Relaxed structures: P21/m Bi2In4S9(001) on Cc Cu2GeSe3(010)

2 cells of Bi2In4S9(001) on 2 of Cu2GeSe3(010), with [010] along [101]; the film is strained by +0.2% and −0.9% in the plane and +0.3% along its normal. The learned potential PET-MAD placed the film on the substrate, for up to three pairs of terminations. DFT then relaxed up to 6 Å on each side of the interface, with the rest of the substrate held and the rest of the film rigid, and the same atoms of each slab alone.

The strained slab of P21/m Bi2In4S9(001) alone (16 Bi, 32 In and 72 S atoms), relaxed in r2SCAN+rVV10:
120
Lattice="-4.5255 6.4211 0 -8.9833 -6.4211 0 0 0 50.4" pbc="T T F"
Bi -0.653 0.628 6.995
Bi -2.915 3.838 6.993
S -3.139 1.278 7.331
S -5.401 4.489 7.331
S -8.99 -5.336 9.34
S -11.255 -2.126 9.339
S -2.737 -0.846 10.298
In -2.475 1.743 10.289
S -4.999 2.365 10.297
In -4.739 4.955 10.29
S -10.447 -3.953 12.414
S -12.71 -0.742 12.415
In -3.567 -1.444 12.509
In -5.829 1.767 12.509
S -5.807 -0.62 13.124
S -8.07 2.59 13.125
S -7.211 -4.036 14.048
S -9.473 -0.825 14.048
In -9.295 -5.542 14.059
In -11.558 -2.331 14.059
S -2.383 -0.604 14.548
S -4.646 2.606 14.548
In -4.752 0.113 15.522
In -7.015 3.324 15.522
Bi -8.13 -2.259 15.833
Bi -10.393 0.951 15.833
S -10.258 -3.816 15.999
S -12.52 -0.605 15.999
S -4.883 -2.404 16.348
S -7.145 0.806 16.348
S -3.821 0.802 17.809
S -6.084 4.013 17.809
S -7.436 -4.208 18.15
S -9.698 -0.997 18.15
Bi -0.582 0.659 18.317
Bi -2.845 3.87 18.317
In -3.952 -1.713 18.634
In -6.215 1.497 18.634
S -6.26 -0.962 19.664
S -8.523 2.249 19.664
S -10.454 -3.967 20.121
In -8.33 -2.435 20.053
S -12.717 -0.756 20.121
In -10.593 0.776 20.053
S -2.886 -0.951 20.981
S -5.149 2.259 20.981
S -7.207 -4.045 21.662
S -9.47 -0.834 21.662
In -5.063 -0.085 21.78
In -7.326 3.126 21.78
Bi -0.622 0.643 23.532
Bi -2.885 3.854 23.532
In -6.29 -3.408 23.913
S -6.081 -0.849 23.866
In -8.553 -0.198 23.913
S -3.254 1.194 23.879
S -8.344 2.362 23.866
S -5.517 4.404 23.879
S -9.044 -2.943 24.268
S -11.306 0.268 24.268
S -0.644 0.648 26.126
S -2.906 3.858 26.126
S -6.429 -3.494 26.513
S -3.6 -1.452 26.53
S -8.692 -0.284 26.513
In -3.39 1.105 26.481
S -5.863 1.759 26.53
In -5.653 4.316 26.481
Bi -9.06 -2.947 26.861
Bi -11.323 0.263 26.861
In -4.618 -2.212 28.619
In -6.881 0.998 28.619
S -2.473 1.746 28.731
S -4.736 4.957 28.731
S -6.796 -1.345 29.416
S -9.059 1.865 29.416
S -8.215 -4.754 30.27
S -10.478 -1.543 30.27
In -1.353 0.133 30.339
In -3.616 3.343 30.339
S -3.426 -1.334 30.735
S -5.689 1.877 30.735
In -5.734 -0.588 31.765
In -7.997 2.622 31.765
Bi -9.112 -2.961 32.076
Bi -11.375 0.25 32.076
S -2.256 1.903 32.242
S -4.519 5.114 32.242
S -5.864 -3.106 32.591
S -8.127 0.105 32.591
S -4.803 0.1 34.052
S -7.066 3.311 34.052
S -8.417 -4.909 34.393
S -10.68 -1.699 34.393
Bi -1.564 -0.042 34.56
Bi -3.827 3.168 34.56
In -4.934 -2.415 34.877
In -7.197 0.795 34.877
S -7.242 -1.663 35.907
S -9.505 1.547 35.907
In -9.339 -3.158 36.343
In -11.601 0.052 36.343
S -2.453 1.753 36.339
S -4.715 4.964 36.339
S -3.82 -1.643 37.263
S -6.083 1.568 37.263
In -6.039 -0.806 37.932
In -8.302 2.404 37.932
S -8.185 -4.748 37.971
S -10.448 -1.537 37.971
In -7.183 -4.035 40.128
S -6.917 -1.441 40.104
In -9.446 -0.825 40.128
S -9.18 1.77 40.104
S -9.658 -3.378 41.045
S -11.921 -0.167 41.045
S -6.539 -3.583 43.037
S -8.802 -0.372 43.037
Bi -9.013 -2.921 43.405
Bi -11.276 0.289 43.405
